Relaxed point defects in NbSb3O8 (P1)

Each is one defect in a periodic cell, named by the atoms that it adds and removes. Nearby atoms may have rearranged, and its site needn't be the most stable one. Unless it was free, the lattice is the bulk crystal's, which may come from another functional.

Ge in place of one Sb atom (GeNb16O128Sb47, charge +2, atomic moments summing to 0.8 μB), loosely relaxed in r2SCAN:
192
Lattice="0.0188 -11.0179 -0.0069 9.7878 5.5059 0.0039 -0.0029 -0.0306 23.7353" pbc="T T T"
Nb 4.888 -5.525 0.014
Nb 9.777 -0.017 0.045
Nb 9.765 5.482 0.053
O 0.997 -7.068 0.529
O 5.899 -7.077 0.468
O 6.327 -4.284 0.516
O 0.999 -1.563 0.521
O 5.891 -1.553 0.467
O 6.322 1.22 0.512
O 1.43 -9.796 0.561
O 1.429 -4.285 0.558
O 3.218 -7.964 1.787
O 4.09 -5.214 1.796
O 8.964 -5.213 1.809
O 3.218 -2.455 1.778
O 8.093 -2.452 1.782
O 4.082 0.295 1.789
O 8.953 0.299 1.806
O 8.085 3.051 1.775
Sb 4.649 -3.302 2.939
Sb 9.529 -3.3 2.935
Sb 4.639 2.208 2.94
Sb 9.516 2.209 2.933
Sb 2.66 -6.057 2.987
Sb 7.537 -6.058 3.001
Sb 2.657 -0.554 2.976
Sb 7.529 -0.547 3.008
O 4.073 -7.06 4.024
O 3.274 -4.301 4.039
O 8.158 -4.302 4.041
O 4.065 -1.549 4.026
O 8.948 -1.548 4.032
O 3.268 1.203 4.039
O 8.15 1.207 4.047
O 8.934 3.956 4.035
O 0.961 -8.615 5.215
O 1.516 -5.875 5.232
O 6.415 -5.876 5.234
O 0.951 -3.107 5.228
O 5.854 -3.105 5.225
O 1.497 -0.362 5.227
O 6.405 -0.366 5.242
O 5.846 2.399 5.225
Nb 2.406 -9.599 5.916
Nb 4.946 -6.856 5.943
Nb 0.047 -6.85 5.945
Nb 2.396 -4.091 5.932
Nb 7.296 -4.089 5.939
Nb 0.038 -1.342 5.943
Nb 7.287 1.42 5.947
Nb 4.937 -1.346 5.953
O 3.516 -8.228 6.518
O 3.862 -5.466 6.513
O 8.759 -5.465 6.515
O 3.512 -2.719 6.524
O 8.409 -2.715 6.53
O 3.84 0.037 6.522
O 8.755 0.049 6.518
O 8.397 2.795 6.544
O 1.634 -10.017 7.752
O 0.87 -7.255 7.759
O 5.752 -7.261 7.759
O 1.64 -4.508 7.762
O 6.518 -4.501 7.76
O 0.874 -1.732 7.758
O 5.741 -1.739 7.776
O 6.504 0.996 7.768
Sb 0.253 -9.087 8.943
Sb 2.286 -6.339 8.887
Sb 7.165 -6.328 8.883
Sb 5.124 -3.585 8.942
Sb 2.267 -0.791 8.88
Sb 7.149 -0.816 8.921
Sb 0.264 -3.572 8.952
Sb 5.128 1.913 8.956
O 1.735 -8.156 9.997
O 0.858 -5.391 9.993
O 5.733 -5.384 9.995
O 1.74 -2.616 9.999
O 6.581 -2.625 10.016
O 0.84 0.135 10.005
O 5.739 0.136 10.048
O 6.6 2.871 9.989
O 3.509 -6.659 11.199
O 3.985 -3.879 11.187
O 8.888 -3.889 11.199
O 8.406 -1.154 11.19
O 4.011 1.636 11.238
O 8.892 1.615 11.179
O 8.402 4.37 11.161
O 3.509 -1.072 11.32
Sb 7.415 2.782 11.844
Sb 2.535 -8.261 11.874
Sb 0.086 -5.499 11.859
Sb 4.964 -5.492 11.875
Sb 2.516 -2.724 11.877
Sb 7.404 -2.743 11.864
Sb 0.062 0.016 11.88
Sb 4.994 0.077 11.969
O 1.548 -9.817 12.525
O 1.109 -7.047 12.524
O 6.017 -7.014 12.5
O 1.524 -4.296 12.513
O 6.398 -4.276 12.514
O 1.048 -1.548 12.519
O 6.476 1.226 12.543
O 6.008 -1.482 12.59
O 3.378 -8.012 13.698
O 4.169 -5.232 13.681
O 9.064 -5.222 13.686
O 3.287 -2.45 13.685
O 8.189 -2.473 13.681
O 9.079 0.263 13.672
O 8.183 3.057 13.655
O 4.34 0.477 13.934
Sb 2.662 -6.088 14.718
Sb 7.587 -6.145 14.733
Sb 7.614 -0.651 14.719
Sb 2.702 -0.611 14.78
Sb 9.599 2.186 14.842
Sb 4.717 -3.341 14.882
Sb 9.599 -3.348 14.915
Ge 4.296 2.186 15.09
O 4.014 -7.13 15.832
O 8.13 1.144 15.785
O 8.984 3.923 15.823
O 3.227 -4.342 15.868
O 8.129 -4.342 15.873
O 4.019 -1.611 15.907
O 8.967 -1.605 15.862
O 3.087 1.184 15.938
O 5.7 2.31 16.515
O 6.336 -5.894 17.039
O 0.9 -3.132 17.034
O 6.288 -0.404 16.969
O 0.91 -8.628 17.067
O 1.424 -5.876 17.08
O 5.804 -3.146 17.057
O 1.379 -0.367 17.101
Sb 7.172 1.232 17.573
Sb 2.336 -4.26 17.719
Sb 7.254 -4.253 17.724
Nb 4.843 -6.971 17.768
Nb 4.814 -1.498 17.839
Sb 2.292 1.244 17.802
Nb 9.694 4.012 17.832
Nb 9.72 -1.457 17.87
O 8.651 0.068 18.236
O 8.138 2.8 18.162
O 3.499 -8.313 18.299
O 3.821 -5.501 18.262
O 8.693 -5.472 18.315
O 8.287 -2.726 18.338
O 3.763 0.011 18.318
O 3.408 -2.774 18.353
O 6.398 0.981 19.399
O 5.721 -7.324 19.496
O 6.49 -4.564 19.541
O 1.61 -10.038 19.614
O 0.769 -7.269 19.606
O 1.63 -4.556 19.565
O 0.719 -1.795 19.586
O 5.676 -1.791 19.584
Sb 7.12 -6.417 20.73
Sb 5.089 -3.697 20.749
Sb 5.079 1.837 20.688
Sb 0.164 -9.208 20.815
Sb 2.229 -6.433 20.786
Sb 0.18 -3.737 20.767
Sb 2.181 -0.932 20.78
Sb 7.099 -0.915 20.753
O 5.668 0.083 21.741
O 1.612 -8.209 21.83
O 5.675 -5.464 21.763
O 0.809 -5.448 21.808
O 1.593 -2.714 21.816
O 6.55 -2.706 21.783
O 0.766 0.059 21.814
O 6.537 2.797 21.761
O 3.368 -6.675 23.021
O 3.886 -3.936 22.977
O 8.806 -3.922 22.997
O 3.364 -1.175 22.996
O 8.285 -1.167 22.998
O 3.862 1.576 23
O 8.798 1.581 22.984
O 8.269 4.342 23.014
Sb 2.466 -8.302 23.691
Sb 2.467 -2.797 23.679
Sb 7.37 -2.784 23.672
Nb 4.87 -0.03 23.733
Sb 7.36 2.716 23.657

Ge in place of one Sb atom (GeNb32O256Sb95, charge -1), loosely relaxed in r2SCAN:
384
Lattice="-9.816 11.0209 0.0064 -14.6865 -5.5044 -0.0041 -0.0029 -0.0306 23.7353" pbc="T T T"
Nb -19.599 0.033 0
Nb -9.792 0.017 0.006
Nb -4.897 0.016 0.006
Nb -19.6 5.527 0.007
Nb -14.699 5.529 0.005
Nb -9.802 5.528 0.006
O -13.682 -1.528 0.512
O -8.774 -1.525 0.526
O -18.574 3.989 0.532
O -13.685 3.985 0.526
O -8.789 3.981 0.528
O -3.905 3.989 0.541
O -13.697 9.494 0.53
O -13.235 -4.254 0.589
O -18.162 1.26 0.577
O -13.261 1.254 0.576
O -8.36 1.255 0.581
O -3.492 1.264 0.6
O -18.159 6.763 0.588
O -13.269 6.768 0.577
O -8.374 6.76 0.582
O -8.81 9.491 0.557
O -16.386 -2.43 1.805
O -11.476 -2.429 1.779
O -6.572 -2.435 1.793
O -15.498 0.317 1.813
O -10.601 0.317 1.814
O -5.714 0.312 1.813
O -0.773 0.31 1.827
O -21.284 3.076 1.797
O -16.378 3.075 1.795
O -11.486 3.073 1.795
O -6.585 3.072 1.795
O -20.405 5.826 1.817
O -15.507 5.826 1.815
O -10.613 5.822 1.815
O -5.718 5.825 1.817
O -11.493 8.58 1.797
Sb -14.946 -3.325 2.915
Sb -10.058 -3.304 2.927
Sb -2.217 -0.54 2.937
Sb -19.859 2.207 2.939
Sb -14.955 2.201 2.939
Sb -10.062 2.203 2.941
Sb -5.162 2.198 2.94
Sb -14.964 7.716 2.947
Sb -10.065 7.715 2.94
Sb -16.935 -0.545 2.965
Sb -12.044 -0.549 2.955
Sb -7.148 -0.548 2.966
Sb -21.855 4.965 2.955
Sb -16.947 4.966 2.964
Sb -12.051 4.966 2.966
Sb -7.154 4.963 2.967
O -11.442 -4.291 4.035
O -15.544 -1.539 4.036
O -10.65 -1.54 4.031
O -5.748 -1.542 4.034
O -16.343 1.221 4.045
O -11.451 1.217 4.041
O -6.554 1.214 4.043
O -1.646 1.214 4.049
O -20.454 3.972 4.034
O -15.551 3.971 4.035
O -10.656 3.969 4.036
O -5.756 3.966 4.035
O -16.355 6.728 4.045
O -11.457 6.726 4.045
O -6.559 6.723 4.048
O -10.661 9.47 4.042
O -13.775 -3.127 5.242
O -8.877 -3.126 5.236
O -18.1 -0.374 5.24
O -13.202 -0.376 5.238
O -8.305 -0.378 5.239
O -3.408 -0.377 5.246
O -18.682 2.384 5.24
O -13.786 2.384 5.24
O -8.888 2.381 5.241
O -3.988 2.38 5.241
O -23.008 5.134 5.243
O -18.108 5.134 5.239
O -13.211 5.133 5.24
O -8.312 5.129 5.243
O -13.797 7.892 5.244
O -8.896 7.887 5.246
Nb -12.315 -4.1 5.926
Nb -14.684 -1.345 5.93
Nb -9.785 -1.347 5.936
Nb -4.882 -1.345 5.938
Nb -17.221 1.412 5.933
Nb -12.327 1.408 5.931
Nb -7.428 1.408 5.935
Nb -2.524 1.406 5.929
Nb -19.587 4.166 5.935
Nb -14.689 4.167 5.939
Nb -9.791 4.163 5.941
Nb -4.89 4.161 5.94
Nb -17.234 6.922 5.936
Nb -12.334 6.92 5.934
Nb -7.435 6.916 5.938
Nb -9.801 9.672 5.94
O -16.129 -2.701 6.524
O -11.229 -2.704 6.52
O -15.747 0.058 6.523
O -10.849 0.057 6.521
O -5.953 0.055 6.523
O -1.051 0.051 6.524
O -21.036 2.809 6.522
O -16.137 2.81 6.524
O -11.24 2.805 6.522
O -6.342 2.805 6.523
O -20.652 5.567 6.523
O -15.756 5.568 6.524
O -10.858 5.565 6.525
O -5.959 5.562 6.525
O -16.149 8.316 6.527
O -11.25 8.314 6.528
O -13.092 -4.526 7.75
O -13.886 -1.769 7.752
O -8.988 -1.77 7.754
O -18.001 0.987 7.755
O -13.104 0.985 7.753
O -8.207 0.982 7.756
O -3.305 0.98 7.755
O -18.793 3.742 7.755
O -13.894 3.741 7.755
O -8.996 3.737 7.758
O -4.097 3.737 7.757
O -18.014 6.495 7.757
O -13.114 6.493 7.756
O -8.213 6.489 7.759
O -13.905 9.248 7.761
O -9.004 9.244 7.759
Sb -14.501 -3.619 8.904
Sb -17.376 -0.86 8.908
Sb -12.481 -0.863 8.906
Sb -7.581 -0.863 8.909
Sb -2.68 -0.863 8.908
Sb -19.41 1.892 8.91
Sb -14.512 1.89 8.909
Sb -9.615 1.888 8.913
Sb -4.713 1.886 8.909
Sb -12.488 4.649 8.911
Sb -7.588 4.645 8.913
Sb -22.286 4.651 8.909
Sb -17.388 4.65 8.91
Sb -19.422 7.401 8.915
Sb -14.521 7.399 8.913
Sb -9.622 7.398 8.914
O -13.045 -2.674 9.974
O -8.149 -2.675 9.976
O -18.832 0.084 9.977
O -13.934 0.084 9.977
O -9.035 0.081 9.98
O -4.136 0.079 9.979
O -17.955 2.838 9.978
O -13.055 2.836 9.976
O -8.158 2.833 9.979
O -3.258 2.833 9.977
O -23.74 5.593 9.979
O -18.842 5.594 9.982
O -13.943 5.592 9.981
O -9.043 5.589 9.982
O -13.066 8.344 9.98
O -8.166 8.342 9.981
O -15.693 -3.935 11.153
O -10.792 -3.934 11.16
O -16.178 -1.178 11.155
O -11.279 -1.181 11.158
O -6.381 -1.183 11.159
O -20.6 1.576 11.161
O -15.702 1.577 11.159
O -10.802 1.573 11.162
O -5.905 1.571 11.163
O -21.084 4.33 11.161
O -16.187 4.33 11.161
O -11.288 4.327 11.16
O -6.39 4.326 11.162
O -15.711 7.084 11.165
O -10.812 7.081 11.163
O -11.297 9.835 11.161
Sb -12.258 -2.779 11.858
Sb -14.72 -0.022 11.861
Sb -9.821 -0.025 11.866
Sb -4.922 -0.026 11.864
Sb -17.165 2.732 11.861
Sb -12.267 2.73 11.859
Sb -7.368 2.728 11.862
Sb -2.468 2.727 11.86
Sb -19.628 5.488 11.868
Sb -14.729 5.486 11.866
Sb -9.83 5.484 11.866
Sb -4.931 5.482 11.866
Sb -17.175 8.24 11.865
Sb -12.276 8.238 11.862
Sb -7.377 8.238 11.865
Sb -9.84 10.993 11.869
O -13.255 -4.339 12.471
O -13.713 -1.58 12.473
O -8.813 -1.582 12.477
O -18.166 1.175 12.477
O -13.266 1.173 12.476
O -8.367 1.171 12.479
O -3.469 1.17 12.478
O -18.62 3.931 12.479
O -13.721 3.929 12.477
O -8.822 3.926 12.479
O -3.925 3.924 12.476
O -18.173 6.682 12.483
O -13.275 6.681 12.481
O -8.377 6.679 12.481
O -13.731 9.436 12.481
O -8.833 9.435 12.481
O -16.381 -2.497 13.654
O -11.488 -2.501 13.662
O -0.796 0.248 13.663
O -15.493 0.26 13.663
O -10.594 0.253 13.67
O -5.693 0.251 13.67
O -21.292 3.012 13.663
O -16.392 3.011 13.663
O -11.493 3.009 13.661
O -6.595 3.007 13.665
O -20.401 5.765 13.674
O -15.5 5.764 13.671
O -10.603 5.761 13.669
O -5.704 5.759 13.671
O -16.401 8.519 13.668
O -11.504 8.516 13.664
Sb -14.902 -3.317 14.821
Sb -10.014 -3.334 14.816
Sb -16.939 -0.616 14.807
Sb -12.058 -0.607 14.813
Sb -7.15 -0.613 14.806
Sb -2.249 -0.609 14.799
Sb -19.813 2.179 14.81
Sb -14.915 2.174 14.814
Sb -10.015 2.173 14.809
Sb -5.115 2.177 14.817
Sb -21.858 4.907 14.816
Sb -16.957 4.9 14.806
Sb -12.058 4.898 14.804
Sb -7.161 4.896 14.807
Sb -14.922 7.689 14.818
Sb -10.025 7.688 14.815
O -15.511 -1.575 15.858
O -10.629 -1.58 15.874
O -5.729 -1.584 15.874
O -16.337 1.184 15.878
O -11.439 1.186 15.874
O -6.538 1.181 15.88
O -1.649 1.185 15.871
O -20.431 3.93 15.873
O -15.535 3.93 15.873
O -10.634 3.928 15.871
O -5.74 3.927 15.877
O -21.251 6.694 15.89
O -16.345 6.693 15.881
O -11.448 6.692 15.879
O -6.55 6.689 15.88
O -10.645 9.436 15.872
O -13.695 -3.073 17.058
O -8.788 -3.07 17.062
O -18.122 -0.319 17.104
O -13.226 -0.309 17.071
O -8.32 -0.32 17.099
O -3.435 -0.312 17.095
O -18.596 2.437 17.066
O -13.701 2.446 17.061
O -8.8 2.435 17.064
O -3.918 2.431 17.064
O -23.027 5.191 17.105
O -18.127 5.193 17.103
O -13.233 5.195 17.099
O -8.334 5.189 17.101
O -13.709 7.95 17.07
O -8.814 7.943 17.064
Sb -17.175 1.29 17.743
Sb -12.288 1.287 17.738
Sb -7.381 1.29 17.741
Sb -2.485 1.296 17.737
Sb -17.186 6.803 17.743
Sb -12.288 6.801 17.741
Sb -7.393 6.8 17.742
Sb -12.283 -4.217 17.758
Nb -14.693 -1.464 17.838
Nb -9.808 -1.457 17.803
Nb -4.902 -1.457 17.809
Nb -9.817 4.048 17.802
Nb -4.914 4.05 17.81
Nb -19.61 4.053 17.804
Nb -14.713 4.052 17.804
Nb -9.827 9.563 17.807
O -16.14 -2.692 18.341
O -15.728 0.082 18.332
O -10.831 0.074 18.319
O -5.938 0.07 18.333
O -1.05 0.061 18.3
O -20.635 5.584 18.323
O -15.741 5.586 18.33
O -10.846 5.578 18.327
O -5.949 5.579 18.33
O -11.219 -2.711 18.368
O -21.031 2.8 18.368
O -16.135 2.804 18.373
O -11.234 2.795 18.363
O -6.339 2.797 18.378
O -16.139 8.308 18.38
O -11.242 8.303 18.375
O -13.023 -4.508 19.589
O -8.981 -1.757 19.602
O -13.852 -1.728 19.57
O -17.936 1 19.578
O -13.032 1.01 19.571
O -8.145 0.996 19.577
O -3.245 0.997 19.573
O -4.092 3.748 19.609
O -18.789 3.756 19.604
O -13.891 3.76 19.602
O -8.995 3.75 19.603
O -17.946 6.509 19.58
O -13.048 6.509 19.578
O -8.153 6.506 19.578
O -13.891 9.271 19.609
O -9.005 9.266 19.604
Ge -14.373 -3.635 20.706
Sb -19.365 1.865 20.726
Sb -14.46 1.854 20.716
Sb -9.578 1.863 20.728
Sb -4.672 1.862 20.727
Sb -22.274 4.694 20.728
Sb -19.378 7.375 20.733
Sb -14.473 7.385 20.728
Sb -9.571 7.388 20.737
Sb -17.339 -0.887 20.768
Sb -12.452 -0.916 20.777
Sb -7.556 -0.87 20.754
Sb -2.634 -0.856 20.762
Sb -17.358 4.639 20.753
Sb -12.464 4.639 20.757
Sb -7.569 4.639 20.754
O -13.012 -2.684 21.799
O -8.144 -2.671 21.818
O -18.777 0.099 21.807
O -13.886 0.09 21.803
O -8.982 0.097 21.806
O -4.073 0.102 21.812
O -17.951 2.843 21.822
O -13.052 2.839 21.819
O -8.158 2.838 21.82
O -3.269 2.841 21.835
O -23.673 5.591 21.835
O -18.781 5.609 21.808
O -13.889 5.61 21.806
O -8.994 5.603 21.807
O -8.156 8.347 21.822
O -13.057 8.352 21.821
O -10.768 -3.897 23.023
O -6.394 -1.151 23.044
O -20.61 1.616 23.033
O -15.7 1.607 23.021
O -10.797 1.607 23.023
O -5.91 1.6 23.016
O -16.195 4.364 23.047
O -11.301 4.359 23.048
O -6.404 4.361 23.047
O -15.706 7.117 23.024
O -10.813 7.109 23.024
O -11.313 9.868 23.043
O -15.724 -3.917 23.094
O -16.209 -1.138 23.058
O -11.287 -1.141 23.055
O -21.088 4.37 23.066
Nb -14.664 -5.495 23.666
Sb -17.14 -2.756 23.701
Sb -12.228 -2.771 23.661
Sb -7.323 -2.769 23.687
Nb -14.697 -0.017 23.732
Sb -17.127 2.746 23.688
Sb -12.232 2.742 23.686
Sb -7.334 2.743 23.687
Sb -22.051 2.762 23.688
Sb -12.236 8.257 23.689

N in place of one O atom (NNb16O127Sb48, charge -1), loosely relaxed in r2SCAN:
192
Lattice="0.0188 -11.0179 -0.0069 9.7878 5.5059 0.0039 -0.0029 -0.0306 23.7353" pbc="T T T"
Nb 4.903 0.02 -0.002
O 1.031 -7.029 0.53
O 5.935 -7.024 0.53
O 1.018 -1.521 0.544
O 5.916 -1.52 0.528
O 1.46 -9.758 0.589
O 1.443 -4.25 0.595
O 6.335 -4.244 0.592
O 6.327 1.262 0.583
O 3.234 -7.944 1.787
O 4.106 -5.193 1.814
O 9.015 -5.191 1.813
O 3.226 -2.434 1.793
O 8.119 -2.434 1.796
O 4.092 0.316 1.81
O 8.996 0.316 1.819
O 8.114 3.071 1.799
Sb 7.575 -6.055 2.942
Sb 4.646 -3.321 2.931
Sb 9.546 -3.321 2.924
Sb 4.635 2.2 2.939
Sb 9.54 2.191 2.936
Sb 2.664 -6.056 2.955
Sb 7.559 -0.551 2.965
Sb 2.655 -0.549 2.956
O 4.06 -7.052 4.028
O 3.251 -4.296 4.036
O 8.156 -4.295 4.039
O 4.052 -1.541 4.028
O 8.953 -1.542 4.035
O 3.244 1.214 4.04
O 8.146 1.214 4.044
O 8.944 3.966 4.034
O 0.93 -8.639 5.231
O 1.51 -5.897 5.24
O 6.409 -5.898 5.242
O 0.917 -3.132 5.231
O 5.818 -3.134 5.229
O 1.499 -0.385 5.243
O 6.4 -0.388 5.243
O 5.809 2.377 5.23
Nb 2.385 -9.612 5.925
Nb 0.021 -6.858 5.938
Nb 4.92 -6.857 5.932
Nb 2.369 -4.108 5.933
Nb 7.275 -4.107 5.923
Nb 0.009 -1.347 5.93
Nb 4.905 -1.349 5.925
Nb 7.264 1.405 5.93
O 3.474 -8.214 6.512
O 3.872 -5.444 6.513
O 8.765 -5.449 6.52
O 3.458 -2.704 6.508
O 8.357 -2.705 6.513
O 3.859 0.062 6.516
O 8.754 0.06 6.523
O 8.349 2.803 6.519
O 1.62 -10.04 7.747
O 5.715 -7.291 7.748
O 1.604 -4.529 7.749
O 6.494 -4.531 7.747
O 0.806 -1.776 7.747
O 5.69 -1.784 7.743
O 6.477 0.981 7.749
O 0.812 -7.288 7.751
Sb 0.187 -9.145 8.9
Sb 2.216 -6.404 8.942
Sb 7.114 -6.376 8.917
Sb 0.19 -3.628 8.897
Sb 5.067 -3.632 8.88
Sb 2.219 -0.872 8.899
Sb 7.097 -0.869 8.903
Sb 5.072 1.889 8.907
O 1.614 -8.182 9.987
O 0.763 -5.429 9.976
O 5.64 -5.442 9.967
O 1.637 -2.678 9.967
O 6.501 -2.67 9.957
O 0.782 0.081 9.977
O 5.641 0.074 9.971
O 6.527 2.828 9.976
O 3.863 -3.961 11.144
O 8.712 -3.995 11.079
O 8.302 -1.196 11.121
O 8.767 1.564 11.145
O 3.381 -6.721 11.172
O 3.394 -1.192 11.168
O 3.846 1.543 11.172
O 8.294 4.312 11.154
Sb 7.31 -2.799 11.818
Sb 2.395 -8.324 11.901
Sb 4.851 -5.552 11.856
Sb 2.415 -2.795 11.856
Sb 4.86 -0.035 11.862
Sb 9.744 -0.025 11.857
Sb 7.309 2.724 11.867
Sb 9.753 5.465 11.857
O 5.855 -7.11 12.454
O 0.974 -7.046 12.515
O 1.412 -4.34 12.479
O 6.288 -4.334 12.465
O 0.946 -1.627 12.471
O 5.879 -1.59 12.47
O 6.312 1.16 12.467
N 1.26 -9.763 12.722
O 8.192 -2.547 13.572
O 3.235 -7.978 13.685
O 8.927 -5.297 13.676
O 4.094 -5.25 13.668
O 3.208 -2.505 13.654
O 4.109 0.244 13.676
O 8.964 0.267 13.657
O 8.072 2.989 13.654
Sb 9.762 -3.53 14.408
Sb 2.653 -6.122 14.827
Sb 4.688 -3.341 14.791
Sb 2.646 -0.612 14.797
Sb 7.558 -0.633 14.824
Sb 4.687 2.186 14.825
Sb 9.532 2.179 14.767
Sb 7.474 -6.069 14.951
O 4.091 -7.088 15.894
O 8.132 -4.352 15.867
O 3.285 -4.325 15.886
O 4.082 -1.586 15.871
O 8.984 -1.475 15.9
O 3.266 1.18 15.884
O 8.116 1.193 15.859
O 8.935 3.923 15.898
O 1.079 -8.553 17.133
O 6.414 -5.857 17.108
O 1.52 -5.821 17.12
O 1.028 -3.065 17.087
O 5.906 -3.088 17.082
O 1.489 -0.319 17.118
O 6.386 -0.326 17.101
O 5.911 2.427 17.095
Sb 2.448 -4.215 17.749
Sb 7.365 -4.219 17.719
Nb 9.771 -1.481 17.671
Nb 4.91 -6.981 17.823
Nb 0.003 -1.464 17.791
Nb 4.907 -1.47 17.783
Sb 2.447 1.279 17.756
Sb 7.348 1.275 17.751
O 3.901 -5.434 18.338
O 8.795 -5.444 18.345
O 3.883 0.061 18.341
O 3.518 -8.238 18.403
O 3.485 -2.71 18.392
O 8.385 -2.717 18.394
O 8.781 0.07 18.369
O 8.372 2.793 18.395
O 1.693 -10.017 19.581
O 0.791 -7.267 19.626
O 5.736 -7.265 19.62
O 1.679 -4.505 19.584
O 6.584 -4.518 19.562
O 0.813 -1.761 19.618
O 5.73 -1.763 19.599
O 6.558 0.989 19.584
Sb 0.251 -9.085 20.649
Sb 2.228 -6.38 20.723
Sb 0.237 -3.633 20.708
Sb 5.159 -3.635 20.698
Sb 7.154 -0.858 20.736
Sb 5.131 1.867 20.733
Sb 7.17 -6.375 20.758
Sb 2.239 -0.869 20.767
O 1.66 -8.173 21.82
O 0.829 -5.401 21.815
O 5.743 -5.404 21.81
O 1.651 -2.67 21.826
O 6.562 -2.668 21.817
O 0.827 0.092 21.824
O 5.72 0.097 21.809
O 6.55 2.839 21.829
O 3.897 -3.904 23.032
O 8.794 -3.908 23.046
O 3.892 1.605 23.019
O 8.79 1.604 23.037
O 3.424 -6.659 23.058
O 3.403 -1.146 23.052
O 8.306 -1.148 23.061
O 8.297 4.36 23.052
Nb 0.036 -11.018 23.696
Sb 2.479 -8.272 23.678
Nb 0.015 -5.518 23.725
Nb 4.908 -5.517 23.723
Sb 2.464 -2.763 23.691
Sb 7.365 -2.764 23.688
Sb 7.362 2.748 23.694
